Relaxed crystal structures

Cu2NiO2 (C2/c), relaxed in r2SCAN+U:
{"group": "C2/c", "cell": {"a": 7.526, "b": 8.29, "c": 5.3, "beta": 130.69}, "sites": [["Cu", "4a", 0, 0, 0], ["Cu", "4c", 0.25, 0.25, 0], ["Ni", "4e", 0, 0.4294, 0.25], ["O", "8f", 0.1989, 0.4183, 0.7332]]}
